Relaxed crystal structures

Ba2Cu2S3 (C2/m), relaxed in r2SCAN+rVV10:
{"group": "C2/m", "cell": {"a": 13.72, "b": 4.12, "c": 6.376, "beta": 99.47}, "sites": [["Ba", "4i", 0.3552, 0, 0.7706], ["Cu", "4i", 0.1124, 0, 0.7707], ["S", "2a", 0, 0, 0], ["S", "4i", 0.3255, 0, 0.2758]]}
